Relaxed structures: Pm-3m HfIr3(111) on R-3m KLaTe2(0001)

3 cells of HfIr3(111) on 4 of KLaTe2(0001), with [11-2] along [1-210]; the film is strained by −2.4% and −2.4% in the plane and +1.1% along its normal. The learned potential PET-MAD placed the film on the substrate, for up to three pairs of terminations. DFT then relaxed up to 6 Å on each side of the interface, with the rest of the substrate held and the rest of the film rigid, and the same atoms of each slab alone.

The interface (18 Hf, 54 Ir, 12 K, 12 La and 24 Te atoms), relaxed in r2SCAN+rVV10:
120
Lattice="-9.3835 0 0 4.6917 -8.1263 0 0 0 51.2" pbc="T T F"
K -2.374 -4.082 6.638
K -4.72 -0.019 6.638
Te 0.013 -5.412 8.525
Te -2.333 -1.349 8.525
Te -4.708 -5.43 8.562
Te -7.054 -1.367 8.562
La -2.369 -6.787 10.33
La 2.365 -6.765 10.308
La -4.714 -2.724 10.33
La 0.019 -2.702 10.308
Te -2.346 -4.063 12.088
Te 2.346 -4.063 12.088
Te -4.692 0 12.088
Te 0 0 12.088
K -4.692 -5.418 14.352
K 0 -5.418 14.352
K -7.038 -1.354 14.352
K -2.346 -1.354 14.352
Te -2.346 -6.772 16.615
Te 2.346 -6.772 16.615
Te -4.692 -2.709 16.615
Te 0 -2.709 16.615
La -2.346 -4.063 18.395
La 2.346 -4.063 18.395
La -4.692 0 18.395
La 0 0 18.395
Te -4.692 -5.418 20.175
Te 0 -5.418 20.175
Te -7.038 -1.354 20.175
Te -2.346 -1.354 20.175
K -2.346 -6.772 22.439
K 2.346 -6.772 22.439
K -4.692 -2.709 22.439
K 0 -2.709 22.439
Te -2.346 -4.063 24.702
Te 2.346 -4.063 24.702
Te -4.692 0 24.702
Te 0 0 24.702
La -4.702 -5.434 26.476
La 0.017 -5.405 26.513
La -7.068 -1.356 26.49
La -2.333 -1.344 26.493
Te -4.749 -2.739 28.202
Te -2.369 -6.779 28.263
Te 2.391 -6.754 28.251
Te 0.009 -2.685 28.277
K -4.63 -0.062 30.121
K -2.443 -4.004 30.197
Hf -6.018 -3.618 33.12
Hf -1.326 -0.907 33.138
Ir -3.675 -7.672 33.194
Ir 1.008 -7.704 33.241
Hf -1.331 -6.326 33.198
Ir 3.371 -6.325 33.195
Ir -3.694 -5.005 33.23
Ir 1.002 -4.973 33.193
Ir -1.304 -3.622 33.227
Ir 1.006 -2.288 33.216
Ir -3.686 -2.243 33.186
Ir -6.01 -0.916 33.22
Ir 2.591 -7.698 35.438
Ir 2.584 -4.972 35.432
Ir -4.477 -3.619 35.428
Ir -6.798 -2.285 35.428
Ir -2.111 -2.259 35.437
Ir 0.218 -0.913 35.432
Ir -2.115 -7.682 35.453
Hf -4.462 -6.335 35.468
Ir 0.22 -6.327 35.451
Ir -2.108 -4.986 35.452
Hf 0.235 -3.624 35.471
Hf -4.461 -0.916 35.476
Ir -0.556 -7.689 37.741
Ir 4.138 -7.694 37.743
Ir -2.899 -6.336 37.743
Hf 1.794 -6.336 37.746
Ir -5.247 -4.979 37.737
Ir -0.557 -4.984 37.748
Hf -2.902 -3.625 37.745
Ir 1.794 -3.63 37.737
Ir -5.248 -2.276 37.742
Ir -0.557 -2.271 37.738
Hf -7.593 -0.922 37.745
Ir -2.898 -0.917 37.74
Ir -3.684 -7.693 40.043
Ir 1.008 -7.693 40.043
Hf -1.338 -6.339 40.043
Ir 3.354 -6.34 40.043
Ir -3.684 -4.984 40.043
Ir 1.008 -4.984 40.043
Hf -6.03 -3.63 40.043
Ir -1.337 -3.631 40.043
Ir -3.684 -2.275 40.043
Ir 1.008 -2.275 40.043
Ir -6.029 -0.922 40.043
Hf -1.338 -0.922 40.043
Ir -2.122 -7.695 42.327
Ir 2.572 -7.694 42.326
Hf -4.468 -6.337 42.335
Ir 0.229 -6.338 42.325
Ir -2.12 -4.985 42.326
Ir 2.57 -4.986 42.327
Ir -4.462 -3.63 42.325
Hf 0.224 -3.628 42.335
Ir -6.812 -2.276 42.326
Ir -2.122 -2.278 42.327
Hf -4.468 -0.92 42.335
Ir 0.229 -0.921 42.325
Ir -0.556 -7.701 44.573
Ir 4.142 -7.691 44.575
Ir -2.909 -6.345 44.577
Hf 1.79 -6.346 44.56
Ir -5.248 -4.992 44.573
Ir -0.55 -4.982 44.575
Hf -2.901 -3.638 44.56
Ir 1.783 -3.637 44.577
Ir -5.242 -2.273 44.575
Ir -0.556 -2.283 44.573
Hf -7.593 -0.929 44.56
Ir -2.909 -0.928 44.577

The strained slab of Pm-3m HfIr3(111) alone (18 Hf and 54 Ir atoms), relaxed in r2SCAN+rVV10:
72
Lattice="-9.3835 0 0 4.6917 -8.1263 0 0 0 25.6" pbc="T T F"
Ir -3.688 -7.668 7.112
Ir 1 -7.697 7.13
Hf -1.334 -6.322 7.053
Ir 3.37 -6.326 7.112
Ir -3.691 -4.988 7.13
Ir 1.004 -4.959 7.112
Hf -6.025 -3.613 7.053
Ir -1.322 -3.617 7.112
Ir -3.688 -2.251 7.112
Ir 1 -2.28 7.13
Ir -6.014 -0.908 7.112
Hf -1.333 -0.904 7.053
Ir -2.115 -7.675 9.343
Ir 2.583 -7.694 9.341
Ir 0.211 -6.325 9.341
Ir -2.109 -4.986 9.341
Ir 2.577 -4.966 9.343
Ir -4.481 -3.616 9.341
Ir -6.801 -2.277 9.341
Ir -2.115 -2.257 9.343
Ir 0.211 -0.907 9.341
Hf -4.465 -6.328 9.371
Hf 0.227 -3.619 9.371
Hf -4.465 -0.911 9.371
Ir -0.56 -7.685 11.642
Ir 4.132 -7.689 11.647
Ir -2.901 -6.333 11.642
Hf 1.788 -6.333 11.65
Ir -5.252 -4.976 11.642
Ir -0.56 -4.981 11.647
Hf -2.904 -3.624 11.65
Ir 1.79 -3.624 11.642
Ir -5.251 -2.272 11.647
Ir -0.56 -2.267 11.642
Hf -7.596 -0.915 11.65
Ir -2.901 -0.915 11.642
Ir -3.687 -7.688 13.945
Ir 1.005 -7.688 13.946
Hf -1.341 -6.334 13.946
Ir 3.351 -6.334 13.946
Ir -3.687 -4.979 13.946
Ir 1.004 -4.979 13.945
Hf -6.033 -3.625 13.946
Ir -1.341 -3.626 13.946
Ir -3.688 -2.27 13.945
Ir 1.004 -2.27 13.946
Ir -6.032 -0.917 13.946
Hf -1.341 -0.916 13.946
Ir -2.125 -7.69 16.229
Ir 2.568 -7.688 16.228
Hf -4.471 -6.332 16.237
Ir 0.226 -6.333 16.228
Ir -2.123 -4.98 16.228
Ir 2.567 -4.981 16.229
Ir -4.466 -3.624 16.228
Hf 0.22 -3.623 16.237
Ir -6.815 -2.271 16.228
Ir -2.125 -2.272 16.229
Hf -4.471 -0.914 16.237
Ir 0.226 -0.916 16.228
Ir -0.56 -7.696 18.476
Ir 4.138 -7.685 18.478
Ir -2.912 -6.34 18.479
Hf 1.787 -6.341 18.463
Ir -5.252 -4.987 18.476
Ir -0.553 -4.977 18.478
Hf -2.905 -3.632 18.463
Ir 1.78 -3.631 18.479
Ir -5.245 -2.268 18.478
Ir -0.56 -2.278 18.476
Hf -7.597 -0.923 18.463
Ir -2.912 -0.923 18.479
